Relaxed structures from a DFT study of a Ga dangling bond (backed by three N) near the interface of Al2O3 on Al0.25Ga0.75N(0001)

They can include metastable forms and reference structures, such as a clean host or a free molecule. Learned potentials proposed many of the starting structures, and made any amorphous part.

A reaction's end (Al71Ga56H5N75O79, net moment 1 μB), relaxed in HSE06:
286
Lattice="11.4785 0 0 -0.4415 11.47 0 -0.3357 -0.4538 23.5157" pbc="T T T"
N 3.486 0.894 0.012
N 5.571 3.188 0.041
N 2.524 4.007 0.115
N 10.945 4.803 0.112
N 7.837 5.504 0.067
N 0.797 10.101 0.06
N 0.351 1.691 0.2
N 8.718 2.407 0.152
N 4.705 6.299 0.202
N 6.915 8.603 0.183
N 3.942 9.339 0.249
N 6.53 0.173 0.317
N 1.729 7.091 0.278
N 10.035 7.853 0.321
N 9.109 10.931 0.324
Al 5.168 1.467 0.725
Ga 2.178 2.187 0.721
Ga 10.471 3.015 0.749
Ga 7.342 3.728 0.685
Ga 4.314 4.473 0.763
Ga 1.216 5.263 0.799
Ga 9.566 6.009 0.803
Ga 6.533 6.774 0.776
Al 3.481 7.583 0.844
Ga 0.349 8.362 0.848
Ga 2.561 10.633 0.756
Ga 10.95 11.349 0.804
Al 8.277 0.727 0.879
Ga 8.661 9.102 0.894
Al 5.659 9.845 0.858
N 5.163 1.403 2.67
N 2.146 2.179 2.697
N 10.508 2.98 2.703
N 7.389 3.736 2.685
N 4.307 4.5 2.723
N 6.514 6.81 2.732
N 3.391 7.571 2.731
N 5.652 9.901 2.745
N 2.543 10.679 2.718
N 10.94 11.38 2.747
N 8.234 0.692 2.758
N 1.232 5.312 2.753
N 9.604 6.024 2.759
N 0.385 8.318 2.79
N 8.716 9.101 2.811
Al 6.495 0.193 3.335
Al 3.436 0.941 3.333
Ga 0.358 1.707 3.349
Ga 8.727 2.485 3.349
Ga 5.63 3.203 3.315
Ga 2.541 3.986 3.339
Ga 4.745 6.293 3.346
Ga 3.86 9.377 3.344
Ga 10.942 4.757 3.374
Ga 7.823 5.513 3.351
Al 1.674 7.055 3.369
Ga 10.06 7.817 3.377
Ga 6.945 8.589 3.401
Ga 0.801 10.126 3.393
Ga 9.155 10.899 3.389
N 6.516 0.19 5.238
N 3.4 0.908 5.252
N 0.307 1.731 5.308
N 8.777 2.486 5.31
N 5.638 3.223 5.274
N 2.538 3.986 5.292
N 10.921 4.718 5.334
N 7.805 5.556 5.305
N 4.789 6.324 5.304
N 1.658 7.046 5.268
N 10.028 7.85 5.329
N 3.834 9.399 5.296
N 0.818 10.139 5.339
N 9.165 10.85 5.343
N 6.982 8.574 5.353
Ga 8.28 0.691 5.923
Ga 5.172 1.438 5.899
Ga 2.092 2.202 5.939
Al 10.5 2.969 5.938
Ga 7.408 3.745 5.908
Ga 4.314 4.516 5.883
Ga 1.217 5.264 5.942
Ga 9.599 6.037 5.913
Al 6.524 6.817 5.903
Ga 3.423 7.592 5.906
Ga 0.341 8.338 5.929
Al 8.728 9.098 5.928
Ga 5.627 9.881 5.912
Al 2.545 10.643 5.919
Ga 11.382 -0.07 5.959
N 10.499 2.918 7.849
N 4.266 4.506 7.825
N 6.528 6.82 7.792
N 8.747 9.114 7.827
N 2.561 10.62 7.819
N -0.066 -0.038 7.919
N 8.281 0.721 7.885
N 5.161 1.454 7.854
N 2.057 2.237 7.917
N 7.432 3.715 7.86
N 1.249 5.238 7.917
N 9.615 6.024 7.855
N 3.429 7.633 7.858
N 0.344 8.328 7.878
N 5.582 9.893 7.863
Al 8.747 2.469 8.446
Ga 5.624 3.247 8.432
Ga 4.753 6.31 8.405
Ga 6.956 8.63 8.435
Ga 6.505 0.206 8.515
Ga 3.395 0.932 8.506
Al 0.328 1.702 8.536
Al 2.569 3.981 8.47
Ga 10.905 4.732 8.496
Ga 7.838 5.537 8.458
Ga 1.675 7.065 8.496
Ga 10.054 7.805 8.496
Al 3.85 9.389 8.458
Ga 0.803 10.107 8.53
Ga 9.187 10.902 8.506
N 8.782 2.519 10.326
N 4.763 6.289 10.326
N 5.601 3.282 10.368
N 2.65 3.992 10.381
N 7.807 5.558 10.406
N 10.059 7.77 10.442
N 6.931 8.712 10.371
N 3.842 9.42 10.352
N 6.468 0.218 10.493
N 3.368 0.901 10.477
N 0.304 1.695 10.488
N 10.88 4.718 10.467
N 1.689 7.041 10.469
N 0.842 10.056 10.495
N 9.209 10.896 10.464
Ga 7.4 3.74 10.905
Ga 1.235 5.215 10.882
Ga 6.496 6.879 10.948
Ga 5.124 1.526 11.027
Al 10.464 2.952 11.033
Al 4.38 4.572 10.977
Ga 3.487 7.604 10.965
Ga 8.743 9.113 10.996
Al 5.577 9.912 10.98
Ga 8.302 0.74 11.111
Ga 2.085 2.242 11.058
Ga 0.335 8.266 11.134
Al 2.546 10.609 11.099
Ga -0.063 -0.17 11.183
Ga 9.536 6.022 11.163
O 7.337 3.391 12.739
O 4.733 4.758 12.743
O 1.173 5.006 12.714
O 6.587 7.353 12.715
O 5.248 9.875 12.711
O 4.744 2.027 12.844
O 3.852 7.457 12.771
O 9.086 8.926 12.81
O 10.425 3.014 12.856
O 2.561 10.785 12.896
O 1.886 2.44 12.983
O 8.997 6.105 13.002
O 0.242 7.879 13.039
O -0.254 10.728 12.987
H 7.028 10.599 13.38
H 7.671 10.976 13.376
Al 8.148 7.635 13.548
Al 5.697 3.39 13.618
Al 8.774 2.874 13.718
Al 0.527 3.579 13.659
Al 5.29 8.276 13.689
Al 3.981 6.02 13.798
Al 0.843 6.382 13.781
Al 4.121 10.733 13.844
Al 10.576 9.181 13.937
Al 3.332 2.162 13.976
Al 1.133 11.144 14.175
O 8.711 1.281 14.534
O -0.36 5.368 14.594
O 2.405 6.165 14.66
O 6.959 8.551 14.746
O 5.558 0.382 14.798
O 4.155 3.533 14.841
Al 9.335 5.709 14.791
O 5.098 6.77 14.906
O 4.226 9.297 14.87
O 3.128 0.669 14.971
O 9.031 3.957 15.042
O 9.593 7.604 14.984
O 0.457 0.801 15.057
O 6.703 2.905 15.069
O 0.752 9.643 15.117
O 9.492 10.197 15.099
Al 10.179 0.454 15.222
Al 7.065 1.076 15.393
O 0.846 3.358 15.392
O 7.521 5.851 15.524
Al 8.017 9.54 15.812
Al 6.508 7.236 15.999
Al 7.506 4.135 16.172
Al 4.538 0.749 16.342
Al -0.12 4.743 16.322
Al 2.353 6.343 16.428
O 7.302 11.023 16.376
Al 0.548 1.935 16.544
Al 4.357 3.856 16.584
Al 4.024 9.024 16.561
O 10.297 1.307 16.738
O 2.509 8.095 16.737
O 9.745 5.694 16.809
Al 0.987 9.109 16.768
O 0.741 6.132 16.885
Al 9.64 7.475 16.905
O 6.171 1.329 17.005
O 7.986 8.183 16.968
O 3.828 2.257 17.126
O 5.935 4.412 17.224
O 5.308 7.94 17.217
O 3.273 5.107 17.29
O 10.805 8.777 17.296
O 3.958 10.661 17.291
O -0.205 3.413 17.546
O 8.492 3.706 17.66
Al 7.179 0.282 17.902
Al 9.614 2.387 17.938
O 1.507 1.33 17.985
O 1.562 9.809 18.354
O 8.495 1.102 18.632
Al 9.079 5.246 18.552
Al 3.264 2.236 18.802
O 9.722 7.113 18.853
Al 5.063 7.587 18.941
Al 5.887 4.549 19.044
Al 10.279 9.217 18.968
Al 1.52 -0.08 19.091
O 5.907 10.711 19.069
O 2.103 3.591 19.212
Al 2.926 5.22 19.243
O 8.684 10.021 19.217
Al 4.086 10.576 19.205
O -0.635 10.931 19.174
Al 0.273 3.367 19.329
O 4.647 5.924 19.299
O 3.738 8.738 19.254
O 1.685 6.566 19.358
O 3.394 0.529 19.462
O 10.554 2.065 19.469
O 4.781 3.2 19.524
O 10.64 4.844 19.492
Al 1.94 8.371 19.519
Al 9.843 0.397 19.562
O 7.524 5.121 19.57
Al -0.188 6.576 19.684
Al 7.105 9.612 19.721
O 6.485 8.024 19.807
O 0.113 8.431 19.948
O 1.579 -0.341 21.011
O 6.705 2.01 21.222
O 0.539 3.532 21.213
O 3.04 5.04 21.17
O 3.979 10.535 21.182
O 9.28 0.534 21.286
O 2.041 8.596 21.338
O 3.4 2.205 21.424
Al 5.216 2.862 21.415
O 5.784 4.684 21.421
O 10.803 6.291 21.449
Al 3.177 0.379 21.542
O 8.925 3.772 21.474
Al 7.58 5.05 21.51
O 7.227 9.681 21.492
O 8.007 6.848 21.603
O 4.812 7.563 21.595
O 10.016 9.202 21.62
Al 0.468 9.525 21.624
Al 2.232 3.557 21.745
Al 10.583 4.47 21.708
Al 8.32 2.045 21.772
Al 4.46 5.817 21.85
Al 6.614 7.999 21.753
Al 3.662 8.929 21.898
Al 9.619 7.464 22.01
Al 8.739 10.4 22.02
H 0.009 1.216 22.697
H 6.223 -0.301 22.809
H 1.363 6.661 22.775

A reaction's end (Al71Ga56H5N75O79, net moment 1 μB), relaxed in HSE06 under constraints:
286
Lattice="11.4785 0 0 -0.4415 11.47 0 -0.3357 -0.4538 23.5157" pbc="T T T"
N 3.483 0.888 0.017
N 5.568 3.182 0.045
N 2.521 4.002 0.12
N 10.942 4.797 0.117
N 7.834 5.497 0.072
N 0.794 10.094 0.065
N 0.349 1.686 0.205
N 8.716 2.401 0.157
N 4.702 6.293 0.207
N 6.912 8.596 0.189
N 6.527 0.167 0.322
N 1.726 7.085 0.284
N 10.032 7.847 0.327
N 3.938 9.332 0.254
N 9.107 10.925 0.33
Al 5.165 1.462 0.729
Ga 2.175 2.182 0.725
Ga 7.339 3.722 0.689
Ga 10.468 3.009 0.753
Ga 4.311 4.467 0.768
Ga 1.213 5.257 0.805
Ga 9.563 6.003 0.808
Ga 6.53 6.767 0.781
Al 3.478 7.577 0.849
Ga 2.558 10.627 0.76
Ga 10.948 11.343 0.809
Al 8.275 0.721 0.883
Ga 0.347 8.356 0.853
Ga 8.658 9.096 0.899
Al 5.655 9.839 0.863
N 5.16 1.398 2.674
N 2.143 2.173 2.701
N 10.505 2.974 2.707
N 7.387 3.73 2.689
N 4.305 4.495 2.728
N 6.512 6.803 2.737
N 3.388 7.565 2.736
N 5.65 9.895 2.749
N 2.541 10.673 2.721
N 8.231 0.686 2.762
N 1.229 5.306 2.759
N 9.602 6.017 2.764
N 0.383 8.311 2.794
N 8.714 9.094 2.816
N 10.939 11.375 2.752
Al 6.492 0.187 3.338
Al 3.433 0.935 3.336
Ga 5.628 3.198 3.319
Ga 2.539 3.98 3.344
Ga 3.858 9.37 3.347
Ga 0.356 1.702 3.353
Ga 8.725 2.48 3.353
Ga 10.94 4.751 3.38
Ga 7.821 5.507 3.356
Ga 4.742 6.287 3.352
Al 1.672 7.048 3.374
Ga 10.059 7.81 3.381
Ga 6.943 8.582 3.404
Ga 0.8 10.12 3.397
Ga 9.153 10.893 3.392
N 6.513 0.184 5.239
N 3.397 0.902 5.254
N 0.305 1.727 5.311
N 8.775 2.481 5.313
N 5.636 3.219 5.278
N 2.536 3.981 5.297
N 10.919 4.712 5.34
N 7.803 5.549 5.31
N 4.787 6.319 5.309
N 1.657 7.04 5.274
N 10.027 7.842 5.332
N 3.832 9.392 5.298
N 0.818 10.131 5.342
N 9.165 10.844 5.345
N 6.98 8.567 5.355
Ga 8.278 0.685 5.922
Ga 5.168 1.434 5.898
Ga 2.089 2.197 5.943
Al 10.498 2.963 5.943
Ga 7.406 3.739 5.913
Ga 4.312 4.511 5.888
Ga 1.215 5.258 5.948
Ga 9.597 6.031 5.92
Al 6.522 6.811 5.908
Ga 3.422 7.587 5.914
Ga 0.34 8.332 5.935
Al 8.727 9.09 5.928
Ga 5.625 9.874 5.911
Al 2.544 10.636 5.923
Ga 11.383 -0.076 5.958
N 4.264 4.502 7.83
N 6.528 6.813 7.796
N 8.748 9.105 7.824
N 2.563 10.613 7.824
N -0.059 -0.044 7.916
N 8.28 0.712 7.883
N 5.154 1.452 7.85
N 2.054 2.234 7.921
N 10.495 2.912 7.854
N 7.431 3.708 7.866
N 1.246 5.232 7.925
N 9.613 6.018 7.862
N 3.428 7.63 7.867
N 0.343 8.321 7.884
N 5.581 9.885 7.859
Ga 5.621 3.243 8.436
Ga 4.753 6.305 8.413
Ga 6.956 8.625 8.435
Ga 6.495 0.2 8.498
Ga 3.39 0.927 8.507
Al 0.326 1.696 8.539
Al 8.744 2.459 8.45
Al 2.567 3.976 8.477
Ga 10.902 4.725 8.502
Ga 7.835 5.53 8.465
Ga 1.675 7.06 8.505
Ga 10.052 7.8 8.505
Al 3.855 9.385 8.468
Ga 0.806 10.1 8.533
Ga 9.194 10.891 8.491
N 8.774 2.486 10.332
N 4.764 6.286 10.333
N 5.598 3.279 10.373
N 2.648 3.987 10.389
N 7.805 5.545 10.414
N 6.933 8.705 10.368
N 3.857 9.423 10.364
N 9.222 10.892 10.438
N 6.458 0.223 10.464
N 3.363 0.897 10.479
N 0.301 1.689 10.492
N 10.872 4.707 10.474
N 1.69 7.036 10.478
N 10.054 7.77 10.451
N 0.849 10.048 10.498
Ga 7.399 3.724 10.914
Ga 1.23 5.208 10.888
Ga 8.285 0.686 11.027
Ga 5.117 1.524 11.024
Al 10.455 2.94 11.038
Al 4.378 4.569 10.984
Ga 6.498 6.875 10.956
Ga 3.492 7.607 10.97
Ga 8.735 9.123 11.008
Al 5.602 9.92 11.002
Ga 2.081 2.237 11.064
Ga 0.334 8.26 11.142
Al 2.552 10.604 11.107
Ga -0.056 -0.178 11.179
Ga 9.532 6.02 11.169
H 7.495 10.753 12.532
H 8.403 0.837 12.588
O 7.329 3.371 12.747
O 1.158 4.992 12.719
O 6.594 7.361 12.72
O 5.273 9.903 12.731
O 4.737 2.019 12.847
O 4.731 4.759 12.752
O 3.867 7.475 12.774
O 9.095 8.929 12.822
O 10.407 2.985 12.865
O 2.567 10.788 12.904
O 1.876 2.429 12.989
O 8.994 6.106 13.006
O 0.242 7.872 13.046
O -0.253 10.727 12.988
Al 5.688 3.382 13.627
Al 8.153 7.641 13.557
Al 8.756 2.847 13.738
Al 0.511 3.566 13.665
Al 5.306 8.297 13.696
Al 3.989 6.037 13.797
Al 0.837 6.37 13.785
Al 10.58 9.183 13.947
Al 4.13 10.741 13.852
Al 3.324 2.156 13.982
Al 1.13 11.145 14.181
O 8.692 1.272 14.612
O -0.367 5.353 14.595
O 2.408 6.164 14.653
O 5.551 0.392 14.819
O 4.15 3.521 14.847
Al 9.329 5.701 14.792
O 6.965 8.563 14.752
O 5.102 6.78 14.911
O 4.229 9.305 14.876
O 3.116 0.669 14.983
O 9.021 3.95 15.045
O 9.594 7.594 14.991
O 0.445 0.793 15.069
O 6.693 2.905 15.082
O 0.742 9.641 15.121
O 9.479 10.19 15.111
Al 10.171 0.441 15.257
Al 7.049 1.08 15.435
O 0.839 3.348 15.399
O 7.519 5.849 15.53
Al 8.01 9.538 15.837
Al 6.508 7.238 16.004
Al 7.501 4.135 16.179
Al -0.123 4.737 16.327
Al 4.524 0.748 16.358
Al 2.353 6.342 16.423
O 7.28 11.008 16.406
Al 0.547 1.928 16.557
Al 4.352 3.853 16.589
Al 4.023 9.024 16.565
O 2.508 8.094 16.736
O 10.307 1.286 16.774
O 9.743 5.684 16.817
Al 0.983 9.103 16.771
O 0.738 6.134 16.872
Al 9.64 7.465 16.908
O 6.158 1.33 17.037
O 7.983 8.17 16.977
O 3.818 2.257 17.136
O 5.929 4.41 17.231
O 5.306 7.941 17.223
O 3.267 5.106 17.29
O 10.801 8.772 17.301
O 3.952 10.658 17.303
O -0.208 3.409 17.553
O 8.489 3.7 17.666
Al 7.168 0.279 17.929
O 1.506 1.326 17.998
Al 9.61 2.383 17.952
O 1.557 9.802 18.36
O 8.488 1.101 18.649
Al 9.075 5.24 18.558
Al 3.26 2.233 18.814
O 9.719 7.107 18.859
Al 5.059 7.582 18.946
Al 10.275 9.21 18.974
Al 1.516 -0.087 19.1
Al 5.883 4.544 19.051
O 5.9 10.704 19.089
O 2.099 3.589 19.218
Al 2.921 5.218 19.245
O 8.678 10.015 19.22
Al 4.08 10.569 19.216
O -0.639 10.924 19.183
Al 0.271 3.363 19.337
O 4.642 5.919 19.303
O 3.733 8.731 19.262
O 1.677 6.561 19.359
O 3.39 0.524 19.472
O 10.551 2.061 19.481
O 4.778 3.194 19.532
O 10.636 4.839 19.499
Al 1.935 8.365 19.525
Al 9.841 0.392 19.569
O 7.521 5.115 19.576
Al -0.193 6.571 19.692
Al 7.102 9.602 19.729
O 6.481 8.015 19.813
O 0.108 8.426 19.954
O 1.576 -0.348 21.018
O 6.701 2.003 21.228
O 0.536 3.528 21.22
O 3.035 5.037 21.175
O 3.973 10.528 21.19
O 9.278 0.527 21.293
O 2.037 8.587 21.344
O 3.395 2.201 21.429
Al 5.213 2.857 21.422
O 5.78 4.679 21.426
Al 3.173 0.374 21.549
O 8.922 3.765 21.48
Al 7.577 5.043 21.516
O 10.8 6.286 21.456
O 7.225 9.672 21.499
O 8.004 6.841 21.609
O 4.809 7.557 21.601
O 10.013 9.196 21.626
Al 0.464 9.518 21.63
Al 10.58 4.464 21.713
Al 8.318 2.038 21.777
Al 2.229 3.554 21.751
Al 6.611 7.991 21.759
Al 4.456 5.811 21.855
Al 3.657 8.921 21.904
Al 9.615 7.458 22.016
Al 8.736 10.393 22.026
H 0.006 1.21 22.701
H 6.22 -0.307 22.814
H 1.361 6.655 22.78
